Relaxed surfaces of BaGe2O5 (Cmce)

Miller indices refer to the conventional cell with roughly a = 5.6 Å, b = 10.0 Å, c = 14.6 Å. A slab's termination, or an adsorbate's site, needn't be the most stable one. Unless it was free, the lattice is the bulk crystal's, which may come from another functional.

A (001) slab (4 Ba, 8 Ge and 20 O atoms), relaxed in r2SCAN:
32
Lattice="5.546 0 0 2.773 4.9368 0 0 0 27.8415" pbc="T T F"
Ba 5.546 3.311 8.042
O 1.412 0.862 8.094
O 4.134 0.862 8.094
O 2.773 3.285 8.19
Ge 5.546 0.027 8.793
Ge 2.773 1.675 9.301
O 2.773 0.051 10.173
O 1.383 2.417 10.308
O 4.163 2.417 10.308
O 5.546 0.039 10.525
Ge 5.546 1.698 11.304
Ge 2.773 0.052 11.901
O 5.546 3.288 12.46
O 1.355 0.906 12.581
O 4.191 0.906 12.581
Ba 2.773 3.331 12.757
Ba 5.546 1.606 15.085
O 4.128 4.031 15.261
O 6.964 4.031 15.261
O 2.773 1.649 15.381
Ge 5.546 4.885 15.941
Ge 2.773 3.239 16.537
O 2.773 4.898 17.316
O 4.156 2.52 17.533
O 6.936 2.52 17.533
O 5.546 4.886 17.668
Ge 5.546 3.261 18.54
Ge 2.773 4.909 19.049
O 5.546 1.652 19.651
O 4.185 4.074 19.748
O 6.907 4.074 19.748
Ba 2.773 1.626 19.8
